Relaxed structures from a DFT study of these cases:
- a Ga vacancy with added 3 H near the interface of amorphous Al2O3 on amorphous InGaZnO4
- a Ga vacancy near the interface of amorphous Al2O3 on amorphous InGaZnO4

They can include metastable forms and reference structures, such as a clean host or a free molecule. Learned potentials proposed many of the starting structures, and made any amorphous part.

A periodic cell (Al52Ga19In20O158Zn20, net moment 1 μB), relaxed in r2SCAN:
269
Lattice="11 0 0 0 11 0 0 0 25.6374" pbc="T T T"
O 7.583 9.459 0.243
O 0.272 9.888 0.273
Ga 8.264 3.717 0.373
In 2.565 3.904 0.522
Zn 6.899 0.22 0.644
Zn 3.549 0.487 0.663
O 5.709 7.18 0.678
Ga 5.693 5.291 1.084
O 8.982 5.282 1.138
In 10.955 6.098 1.132
In 3.577 7.483 1.088
O 1.389 7.677 1.127
In 9.41 9.054 1.091
O 5.872 3.189 1.204
O 3.838 5.356 1.328
O 3.105 2.143 1.646
O 3.35 9.768 1.598
O 9.044 2.598 1.653
Zn 10.945 2.841 1.678
O 0.41 0.925 1.793
Zn 1.479 9.595 1.849
O 0.933 4.413 2.166
O 5.805 0.227 2.318
O 9.685 7.486 2.538
Ga 5.808 2.04 2.576
O 8.842 10.503 2.582
O 6.415 5.512 2.873
Zn 8.485 5.756 2.985
O 4.352 7.665 3.084
Ga 10.417 0.238 3.166
Ga 2.872 1.937 3.434
O 0.454 9.661 3.519
In 4.335 9.835 3.473
Zn 8.854 2.763 3.558
O 1.122 6.648 3.692
O 7.147 1.986 3.869
O 4.618 2.609 3.909
Zn 5.025 4.625 3.971
Ga 1.345 4.803 3.954
Ga 10.798 7.898 3.957
O 2.957 0.293 4.204
O 9.402 4.448 4.247
Zn 2.949 7.036 4.266
In 6.108 7.284 4.271
In 7.484 10.853 4.255
O 1.655 2.924 4.354
O 3.228 5.096 4.541
O 6.093 9.349 4.46
O 10.101 1.374 4.576
O 7.999 6.823 4.999
Zn 1.645 10.08 5.049
O 3.016 8.752 5.125
Ga 5.785 2.325 5.497
O 6.215 4.146 5.528
Zn 0.117 2.822 5.642
O 8.833 10.023 5.663
O 10.74 8.037 5.75
O 0.852 4.803 5.874
In 8.376 4.92 5.959
O 5.086 6.729 6.05
O 6.696 0.848 6.053
In 2.785 3.9 6.291
O 4.191 2.249 6.587
Zn 0.394 6.463 6.724
In 8.787 8.146 6.654
In 9.863 0.418 6.757
O 0.951 10.652 6.779
In 3.938 8.196 6.915
Zn 2.805 0.799 7.036
O 9.759 2.529 7.104
O 1.53 2.413 7.165
Zn 5.725 5.26 7.224
O 4.219 10.293 7.311
O 9.508 6.178 7.357
O 1.839 7.569 7.628
O 7.052 8.673 7.749
In 6.457 10.71 7.75
O 7.515 4.339 7.768
Ga 0.926 9.173 7.922
O 3.959 4.44 7.961
O 8.477 0.335 8.399
Ga 4.416 2.574 8.529
O 10.2 8.904 8.483
In 8.044 2.477 8.566
O 6.059 1.766 8.699
In 0.239 2.989 8.749
Zn 8.63 5.437 8.997
O 4.213 8.19 9.021
O 3.361 1.047 9.091
O 5.875 5.91 9.123
Ga 3.944 10.092 9.208
O 10.957 1.026 9.444
O 2.025 9.668 9.428
In 6.319 7.903 9.546
O 9.461 3.746 9.684
Ga 4.298 5.242 9.716
Zn 2.326 7.535 9.678
O 5.725 10.264 9.84
Zn 1.676 0.517 9.961
O 1.61 3.853 10.025
O 8.444 7.015 10.1
Ga 10.04 7.944 10.075
O 4.47 3.432 10.277
In 9.363 0.154 10.414
O 0.514 6.956 10.43
Zn 6.018 1.076 10.637
O 7.901 1.648 10.699
O 3.111 6.142 10.723
Ga 2.907 3.104 11.178
O 9.745 9.343 11.315
O 2.184 1.446 11.618
In 1.172 5.315 11.593
O 6.186 7.49 11.585
In 9.082 3.032 11.732
Zn 7.895 6.606 12.004
O 3.642 9.526 12.001
O 5.036 1.455 12.261
O 0.005 3.48 12.349
O 8.205 4.772 12.427
O 10.029 0.96 12.45
Ga 4.945 8.287 12.561
Zn 3.558 0.371 12.704
O 2.74 4.171 12.651
Ga 0.762 1.481 12.823
Ga 9.916 9.098 13.156
Ga 2.397 8.965 13.299
O 8.773 7.652 13.398
O 0.676 8.337 13.389
Zn 4.113 5.121 13.527
O 3.673 7.314 13.468
Ga 5.862 2.278 13.642
O 0.363 5.654 13.566
O 7.728 2.328 13.68
O 6.219 9.348 13.68
O 1.827 10.912 13.675
O 5.815 4.106 13.778
Al 7.703 4.24 14.035
Al 0.011 4.01 14.149
O 5.672 10.473 14.131
O 0.665 2.308 14.424
Al 0.57 7.017 14.613
O 9.652 10.156 14.639
In 9.312 1.264 14.81
O 9.353 3.781 14.876
O 7.437 5.748 14.991
Al 8.53 7.142 15.086
O 3.087 9.219 15.056
O 5.302 1.647 15.343
Al 3.715 7.53 15.428
O 4.093 5.684 15.451
O 5.59 7.621 15.478
Al 1.978 10.537 15.481
O 1.978 6.78 15.57
O 10.22 7.456 15.618
Al 6.109 0.137 15.83
O 3.02 3.427 15.79
O 0.668 4.301 15.932
Al 5.823 5.845 15.901
Al 1.362 2.535 16.109
Al 2.412 5.086 16.078
O 7.787 0.477 16.188
O 8.117 8.511 16.173
Al 9.862 9.153 16.238
O 2.275 1.035 16.268
O 0.576 9.794 16.292
Al 4.583 2.917 16.423
O 10.497 1.958 16.605
Al 9.727 3.669 16.749
O 5.809 4.181 16.692
O 5.488 9.846 16.812
Al 6.534 8.284 16.901
O 8.037 2.908 17.311
O 8.96 5.192 17.297
O 3.806 7.731 17.356
O 6.61 6.432 17.465
Al 7.313 4.519 17.617
Al 7.887 1.26 17.799
O 2.428 5.263 17.845
O 2.806 10.279 17.764
O 4.325 2.048 17.917
Al 4.202 9.336 17.903
O 1.568 2.629 18.037
Al 1.082 9.701 17.986
Al 2.684 1.133 18.128
O 10.094 9.208 18.303
Al 2.634 6.916 18.394
O 10.392 3.592 18.541
O 1.308 8.058 18.506
O 6.466 0.597 18.619
Al 10.876 1.837 18.607
Al 1.133 4.333 18.729
O 6.732 8.588 18.688
O 0.845 0.242 18.807
O 9.295 0.883 18.771
O 0.164 5.85 18.992
Al 9.443 5.157 19.137
Al 7.192 6.859 19.157
Al 10.652 7.555 19.179
O 7.45 4.836 19.374
O 8.937 6.964 19.356
Al 5.141 1.611 19.474
Al 9.465 10.343 19.595
O 4.549 9.385 19.68
Al 6.373 10.022 19.794
O 3.365 0.997 19.876
O 3.397 6.766 19.975
O 0.439 1.932 20.408
O 1.86 4.224 20.405
O 5.94 6.463 20.395
O 6.013 2.866 20.481
O 7.995 10.193 20.491
Al 0.958 0.228 20.687
Al 6.219 4.691 20.811
Al 4.817 7.804 20.78
O 5.582 0.42 20.867
O 9.768 4.824 20.881
O 0.085 7.703 20.916
O 2.108 9.83 20.851
Al 3.775 10.589 20.925
O 10.441 10.374 21.03
Al 2.907 5.489 21.095
Al 1.2 2.994 21.522
O 6.173 8.841 21.488
Al 10.927 6.032 21.622
O 4.354 4.621 21.68
Al 6.619 1.717 21.842
Al 1.667 8.247 21.761
O 1.681 6.295 22.093
O 3.572 8.192 22.054
Al 7.592 9.651 22.128
O 8.307 2.348 22.28
O 7.273 4.855 22.322
Al 9.036 4.181 22.384
O 0.976 0.503 22.506
O 2.623 2.524 22.57
O 0.089 3.698 22.66
O 3.858 10.981 22.742
Al 10.598 10.268 22.846
Al 4.124 3.399 22.941
O 6.975 0.123 23.003
O 9.821 6.017 23.032
O 9.057 9.105 22.985
O 5.605 2.436 23.137
Al 2.438 0.877 23.311
O 0.767 8.895 23.278
O 5.076 6.444 23.645
Al 6.628 5.735 23.723
Al 4.155 7.888 23.665
Al 5.34 10.827 23.723
Al 9.281 7.491 23.768
Al 8.717 1.745 23.913
O 10.004 0.531 24.208
O 7.604 7.157 24.225
O 9.266 3.555 24.336
O 5.354 9.127 24.267
Al 0.064 3.855 24.377
O 4.054 3.469 24.716
O 2.824 8.023 24.777
O 2.128 0.494 24.963
Al 5.706 2.638 25.034
Al 1.042 8.388 25.012
O 6.681 4.596 25.132
O 5.171 0.802 25.21
O 7.48 1.913 25.197
O 1 5.093 25.182
O 10.272 7.655 25.233
Al 6.557 8.207 25.209
O 0.584 2.533 25.412
Al 0.435 0.708 25.54

A periodic cell (Al52Ga19In20O158Zn20, net moment 1 μB), relaxed in r2SCAN:
269
Lattice="11 0 0 0 11 0 0 0 25.6374" pbc="T T T"
Ga 8.303 3.758 0.316
O 7.578 9.511 0.252
O 0.286 9.948 0.265
In 2.581 3.97 0.503
Zn 6.923 0.277 0.636
Zn 3.565 0.552 0.662
O 5.749 7.221 0.77
Ga 5.708 5.324 1.076
O 8.992 5.317 1.122
In 3.595 7.524 1.069
In 9.417 9.114 1.054
O 5.86 3.244 1.181
In 10.956 6.16 1.157
O 1.395 7.739 1.166
O 3.853 5.397 1.349
O 3.114 2.211 1.643
O 9.091 2.647 1.601
Zn 10.989 2.914 1.633
O 3.368 9.847 1.614
O 0.451 1 1.761
Zn 1.497 9.665 1.834
O 0.944 4.483 2.178
O 5.863 0.295 2.357
O 9.661 7.557 2.531
O 8.844 10.609 2.489
Ga 5.816 2.124 2.564
O 6.412 5.534 2.877
Zn 8.473 5.821 2.962
Ga 10.415 0.315 3.099
O 4.302 7.712 3.086
Ga 2.863 2.007 3.426
Zn 8.879 2.862 3.492
O 0.445 9.739 3.499
In 4.311 9.887 3.49
O 1.073 6.707 3.727
O 7.17 2.119 3.837
O 4.613 2.682 3.892
Zn 4.986 4.687 3.933
Ga 10.774 7.992 3.937
Ga 1.351 4.866 3.965
In 7.419 10.921 4.109
O 2.962 0.373 4.22
O 9.416 4.522 4.248
In 6.05 7.312 4.246
O 1.664 3.005 4.348
Zn 2.893 7.114 4.253
O 6.075 9.375 4.441
O 10.134 1.46 4.511
O 3.223 5.183 4.568
O 7.956 6.856 4.935
Zn 1.636 10.164 5.031
O 2.989 8.82 5.125
Ga 5.77 2.42 5.464
O 6.184 4.242 5.526
O 8.809 10.074 5.468
Zn 0.141 2.932 5.613
O 10.687 8.124 5.741
O 6.61 0.878 5.917
O 0.876 4.886 5.908
In 8.313 4.96 5.924
O 5.076 6.806 6.087
In 2.822 4.029 6.354
In 9.843 0.503 6.529
In 8.699 8.212 6.489
O 4.209 2.353 6.595
Zn 0.317 6.536 6.688
O 0.887 10.709 6.731
In 3.889 8.256 6.918
Zn 2.808 0.894 7.043
O 9.778 2.607 7.028
O 1.565 2.488 7.119
Zn 5.689 5.328 7.261
O 9.428 6.279 7.319
O 4.162 10.35 7.307
O 1.75 7.681 7.596
O 7.04 8.76 7.627
In 6.402 10.785 7.618
O 7.492 4.355 7.76
Ga 0.837 9.303 7.94
O 3.996 4.521 8.069
O 8.474 0.348 8.158
In 8.132 2.483 8.477
Ga 4.456 2.658 8.53
O 6.116 1.833 8.623
In 0.291 2.977 8.713
O 10.162 8.998 8.667
Zn 8.633 5.447 8.935
O 4.203 8.243 9.044
O 3.377 1.125 9.093
O 5.93 6.051 9.143
O 0.03 0.978 9.231
Ga 3.92 10.159 9.219
In 6.359 8.066 9.443
O 1.996 9.706 9.424
Zn 2.153 7.549 9.539
O 9.518 3.774 9.642
O 5.768 10.3 9.713
O 1.704 3.751 10.034
Ga 4.526 5.278 10.006
In 9.48 10.889 10.046
Zn 1.673 0.549 10.057
O 8.283 6.956 10.119
Ga 9.945 7.81 10.149
O 4.588 3.44 10.323
O 0.422 6.773 10.32
Zn 6.171 1.161 10.494
O 8.125 1.487 10.538
O 3.079 6.324 10.697
Ga 3.041 2.927 11.188
O 9.56 9.188 11.322
In 1.174 5.163 11.521
In 9.107 2.912 11.645
O 2.323 1.335 11.669
Zn 7.319 6.115 11.738
O 6.404 8.647 11.725
O 5.342 5.974 11.837
O 3.738 9.299 11.808
Ga 4.141 7.391 11.878
O 10.535 0.464 12.066
O 5.2 1.261 12.088
O 0.007 3.256 12.352
O 8.282 4.663 12.407
Zn 5.281 10.316 12.497
O 2.818 4.135 12.555
O 7.187 7.999 12.582
Ga 0.93 1.426 12.827
Ga 10.484 9.767 12.847
O 0.724 8.367 13.23
Ga 2.491 9.171 13.268
Zn 4.444 4.682 13.368
O 0.35 5.527 13.423
O 8.042 2.149 13.543
O 3.318 7.47 13.483
Ga 6.11 1.775 13.625
O 6.007 3.664 13.774
O 1.56 10.736 13.76
Al 7.753 4.091 14.012
O 6.365 10.809 13.967
Al 10.981 3.911 14.123
Al 0.571 6.965 14.369
O 9.612 10.146 14.419
O 0.539 2.146 14.46
O 9.353 3.775 14.904
In 9.351 1.216 14.956
O 7.396 5.614 14.967
O 4.087 5.552 15.188
O 10.091 7.285 15.266
Al 3.646 7.352 15.27
O 3.077 9.298 15.288
O 5.519 7.555 15.444
O 5.42 1.629 15.475
O 1.898 6.687 15.46
Al 1.716 10.49 15.528
Al 6.261 0.087 15.68
O 2.985 3.333 15.806
Al 5.769 5.796 15.832
Al 9.758 9.009 15.776
O 0.648 4.226 15.873
Al 2.386 5.017 16.004
Al 8.575 6.546 15.982
Al 1.33 2.483 16.161
O 7.911 0.377 16.288
O 2.139 0.936 16.339
O 8.181 8.319 16.263
O 0.349 9.678 16.358
Al 4.562 2.831 16.456
O 10.467 1.934 16.679
O 5.511 9.85 16.651
Al 9.732 3.638 16.752
O 5.685 4.211 16.783
Al 6.477 8.292 16.83
Al 3.87 9.364 16.96
O 8.965 5.245 17.144
O 3.756 7.64 17.193
O 8.023 2.921 17.261
O 6.759 6.408 17.358
Al 7.244 4.478 17.623
Al 7.883 1.267 17.831
O 2.392 5.282 17.773
O 2.707 10.179 17.875
O 4.202 2.014 17.967
O 1.503 2.637 18.07
Al 0.907 9.633 18.126
Al 2.586 1.05 18.219
Al 2.673 6.93 18.382
O 10.295 3.608 18.54
O 1.279 7.965 18.52
O 6.414 0.643 18.567
O 6.726 8.6 18.594
Al 10.827 1.853 18.698
Al 1.15 4.354 18.731
O 10.187 9.188 18.726
O 0.822 0.281 18.853
O 9.232 0.906 18.897
O 0.119 5.789 19.06
Al 7.197 6.929 19.118
O 7.497 4.785 19.346
Al 9.425 5.115 19.297
Al 10.665 7.513 19.349
O 8.927 6.903 19.353
Al 5.055 1.612 19.506
Al 6.287 10.099 19.595
Al 9.365 10.348 19.748
O 3.307 0.943 19.95
O 4.65 9.36 19.885
O 3.422 6.767 19.96
O 5.937 6.467 20.287
O 1.947 4.241 20.366
O 0.429 1.983 20.478
O 5.943 2.914 20.456
O 7.836 10.032 20.496
Al 0.904 0.244 20.759
Al 6.158 4.722 20.784
Al 4.855 7.833 20.842
O 5.626 0.47 20.859
O 1.995 9.788 20.874
Al 3.708 10.474 20.932
O 9.728 4.75 21.008
Al 2.937 5.534 21.101
O 0.052 7.552 21.082
O 10.324 10.514 21.17
Al 1.325 3.027 21.512
O 4.385 4.685 21.702
Al 6.574 1.728 21.815
Al 0.016 5.827 21.845
Al 1.635 8.202 21.825
O 6.162 8.544 21.919
O 3.53 8.196 22.078
O 1.766 6.292 22.174
Al 7.518 9.573 22.18
O 8.24 2.388 22.264
O 7.165 4.933 22.323
Al 8.832 4.233 22.441
O 2.72 2.488 22.528
O 0.992 0.518 22.565
O 0.446 4.002 22.652
O 3.878 10.934 22.745
Al 4.151 3.438 22.939
Al 10.57 10.278 22.925
O 6.984 0.124 23.031
O 9.038 9.105 23.033
O 5.617 2.468 23.139
O 9.771 5.958 23.153
Al 2.489 0.872 23.306
O 0.751 8.913 23.318
Al 6.567 5.817 23.748
Al 4.161 7.955 23.676
O 4.996 6.46 23.812
Al 9.261 7.494 23.799
Al 5.349 10.827 23.75
Al 8.679 1.726 23.869
O 9.988 0.56 24.228
O 9.312 3.553 24.222
Al 0.1 3.961 24.337
O 7.587 7.181 24.291
O 5.291 9.181 24.421
O 4.065 3.518 24.709
O 2.817 8.077 24.799
O 2.159 0.555 24.97
Al 5.715 2.683 25.021
Al 1.046 8.427 25.036
O 6.71 4.627 25.114
O 5.194 0.855 25.22
O 7.498 1.977 25.189
O 1.003 5.172 25.223
O 10.276 7.692 25.256
Al 6.543 8.246 25.259
O 0.598 2.605 25.356
Al 0.457 0.775 25.511

A periodic cell (Al52Ga19In20O158Zn20, charge +1), relaxed in r2SCAN:
269
Lattice="11 0 0 0 11 0 0 0 25.6374" pbc="T T T"
O 7.582 9.485 0.231
O 0.292 9.927 0.246
Ga 8.312 3.758 0.316
In 2.588 3.953 0.505
Zn 6.956 0.258 0.668
Zn 3.562 0.546 0.685
O 5.727 7.191 0.673
In 9.426 9.098 1.04
Ga 5.71 5.305 1.078
O 8.996 5.324 1.111
In 3.6 7.518 1.069
O 1.411 7.731 1.141
O 5.861 3.233 1.176
In 10.972 6.148 1.168
O 3.855 5.391 1.333
O 9.105 2.655 1.595
Zn 0.006 2.9 1.638
O 3.374 9.823 1.612
O 0.443 0.98 1.748
O 3.115 2.202 1.658
Zn 1.496 9.663 1.827
O 0.966 4.467 2.178
O 5.859 0.29 2.364
O 8.831 10.613 2.45
O 9.674 7.555 2.521
Ga 5.822 2.124 2.571
O 6.421 5.543 2.868
Zn 8.483 5.822 2.965
Ga 10.401 0.308 3.088
O 4.34 7.697 3.08
Ga 2.869 2.015 3.449
Zn 8.889 2.881 3.491
O 0.443 9.742 3.488
In 4.304 9.88 3.501
O 1.074 6.698 3.689
O 7.189 2.119 3.818
O 4.623 2.695 3.898
Ga 10.783 7.992 3.933
Zn 5.016 4.697 3.962
Ga 1.373 4.863 3.969
In 7.403 10.917 4.085
O 2.955 0.373 4.225
Zn 2.892 7.113 4.204
O 9.437 4.535 4.25
In 6.069 7.311 4.283
O 1.672 3.014 4.372
O 10.151 1.48 4.486
O 6.065 9.372 4.457
O 3.25 5.2 4.589
O 7.987 6.867 4.938
Zn 1.62 10.17 5.045
O 2.971 8.809 5.093
O 8.815 10.084 5.429
Ga 5.763 2.439 5.472
O 6.231 4.239 5.542
Zn 0.159 2.974 5.648
O 10.725 8.156 5.735
O 6.57 0.876 5.873
O 0.906 4.925 5.91
In 8.361 4.977 5.948
O 5.141 6.809 6.155
In 2.832 4.096 6.412
In 9.816 0.554 6.464
In 8.736 8.233 6.49
O 4.195 2.415 6.611
Zn 0.361 6.572 6.707
O 0.864 10.75 6.745
In 3.883 8.267 6.886
Zn 2.783 0.933 7.029
O 9.757 2.658 7.018
O 1.555 2.543 7.165
O 4.136 10.381 7.236
Zn 5.753 5.339 7.313
O 9.483 6.304 7.309
O 1.772 7.705 7.61
O 7.085 8.796 7.622
In 6.398 10.818 7.582
O 7.498 4.504 7.819
Ga 0.838 9.314 7.933
O 8.466 0.42 8.095
O 4.078 4.598 8.117
In 8.127 2.573 8.502
Ga 4.452 2.661 8.54
O 6.136 1.897 8.6
O 10.159 9.041 8.671
In 0.283 3.007 8.778
Zn 8.768 5.536 8.983
O 4.265 8.268 8.975
O 3.356 1.128 9.066
Ga 3.931 10.184 9.142
In 6.397 8.132 9.438
O 2.027 9.716 9.396
O 10.996 1.063 9.458
O 9.504 3.8 9.65
O 6.026 6.058 9.559
Zn 2.232 7.61 9.585
O 5.757 10.393 9.622
In 9.397 10.877 9.934
O 1.732 3.822 10.026
Zn 1.69 0.515 10.064
Ga 4.459 5.222 10.072
O 8.383 7.053 10.162
O 4.539 3.367 10.326
O 0.474 6.83 10.325
Ga 10.027 7.912 10.254
Zn 6.153 1.199 10.502
O 8.116 1.476 10.538
O 3.133 6.378 10.731
Ga 2.969 2.917 11.191
O 9.894 9.418 11.344
Zn 7.101 5.917 11.462
O 6.537 8.855 11.533
In 1.162 5.226 11.552
O 2.254 1.321 11.684
In 9.119 2.828 11.734
O 3.743 9.191 11.895
O 5.177 5.596 12.025
O 5.2 1.217 12.114
Ga 4.231 7.271 12.074
O 10.94 3.486 12.307
O 8.084 4.581 12.339
O 6.266 7.706 12.255
Zn 5.245 10.259 12.501
O 2.799 4.119 12.56
O 10.278 0.782 12.707
Ga 1.012 1.391 13.001
Ga 10.6 9.882 13.044
O 0.725 8.354 13.297
Ga 2.502 9.076 13.328
Zn 4.327 4.611 13.542
O 0.54 5.597 13.521
O 7.924 2.172 13.627
O 3.245 7.283 13.564
Ga 6.044 1.725 13.692
O 1.444 10.699 13.829
O 5.907 3.621 13.929
Al 7.699 4.078 14.02
O 6.286 10.746 14.014
Al 0.03 4.012 14.106
O 0.977 2.519 14.363
Al 0.664 7.011 14.489
O 9.498 9.971 14.504
O 9.383 3.868 14.823
In 9.243 1.055 14.861
O 7.37 5.57 15.026
O 3.131 9.251 15.11
O 4.064 5.595 15.317
O 10.134 7.209 15.342
Al 3.674 7.48 15.386
O 5.338 1.552 15.513
O 5.554 7.546 15.505
O 1.917 6.775 15.685
Al 1.904 10.39 15.668
Al 6.146 10.99 15.741
O 3.013 3.389 15.878
Al 5.754 5.779 15.902
Al 9.787 8.914 15.868
O 0.614 4.281 16.022
Al 8.615 6.469 15.976
Al 1.368 2.52 16.115
Al 2.392 5.062 16.078
O 7.816 0.314 16.287
O 2.161 0.969 16.3
O 10.478 1.906 16.447
O 8.214 8.215 16.364
O 0.402 9.601 16.353
Al 4.562 2.814 16.484
Al 9.771 3.612 16.663
O 5.69 4.161 16.825
O 5.488 9.781 16.816
Al 6.513 8.242 16.887
O 8.04 2.866 17.222
O 8.952 5.193 17.184
O 6.711 6.353 17.439
O 3.819 7.658 17.351
Al 7.258 4.411 17.623
O 2.662 10.145 17.693
Al 7.862 1.216 17.809
Al 4.139 9.296 17.848
O 2.429 5.221 17.855
O 4.212 1.959 17.98
O 1.487 2.582 18.063
Al 0.895 9.575 18.094
Al 2.575 1.033 18.155
Al 2.644 6.871 18.389
O 10.296 3.539 18.504
O 1.296 7.947 18.604
O 6.443 0.581 18.661
Al 10.851 1.815 18.69
Al 1.123 4.3 18.693
O 6.731 8.531 18.693
O 10.161 9.12 18.674
O 0.825 0.218 18.834
O 9.283 0.876 18.799
O 0.099 5.751 19.014
Al 7.194 6.839 19.157
Al 9.417 5.041 19.272
Al 10.643 7.465 19.338
O 7.494 4.702 19.365
O 8.921 6.835 19.417
Al 5.062 1.527 19.499
O 4.524 9.345 19.636
Al 9.446 10.357 19.695
Al 6.352 9.99 19.777
O 3.267 0.872 19.92
O 3.427 6.734 19.971
O 5.934 6.387 20.335
O 1.892 4.227 20.366
O 0.436 1.936 20.468
O 5.954 2.804 20.48
O 7.951 10.214 20.526
Al 0.972 0.211 20.729
Al 4.829 7.763 20.735
Al 6.161 4.626 20.783
O 5.524 0.352 20.889
O 2.036 9.748 20.869
O 9.763 4.679 20.992
Al 3.733 10.457 20.965
Al 2.951 5.466 21.083
O 0.083 7.475 21.07
O 10.417 10.424 21.121
Al 1.316 2.987 21.508
O 6.191 8.766 21.459
O 4.381 4.588 21.664
Al 6.58 1.649 21.825
Al 1.663 8.187 21.805
Al 0.047 5.752 21.854
O 3.61 8.249 22.017
Al 7.574 9.611 22.142
O 1.813 6.291 22.163
O 8.248 2.335 22.264
O 7.175 4.86 22.313
Al 8.838 4.171 22.415
O 1.006 0.494 22.549
O 2.714 2.454 22.52
O 0.481 3.993 22.661
O 3.86 10.915 22.782
Al 4.156 3.377 22.934
Al 10.603 10.263 22.892
O 6.975 0.099 23.015
O 9.054 9.081 22.997
O 5.611 2.391 23.147
O 9.788 5.929 23.131
Al 2.479 0.857 23.324
O 0.767 8.88 23.293
O 5.023 6.444 23.637
Al 4.157 7.92 23.64
Al 6.58 5.768 23.72
Al 9.284 7.468 23.771
Al 5.346 10.831 23.756
Al 8.701 1.715 23.88
O 10.001 0.535 24.208
O 9.321 3.533 24.209
O 7.585 7.171 24.202
Al 0.105 3.951 24.344
O 5.368 9.127 24.266
O 4.074 3.488 24.703
O 2.837 8.061 24.77
O 2.158 0.542 24.985
Al 5.721 2.644 25.03
Al 1.054 8.407 25.022
O 6.715 4.616 25.107
O 5.205 0.812 25.247
O 7.507 1.953 25.191
O 1.011 5.163 25.223
O 10.281 7.673 25.235
Al 6.57 8.226 25.211
O 0.601 2.59 25.35
Al 0.454 0.759 25.512
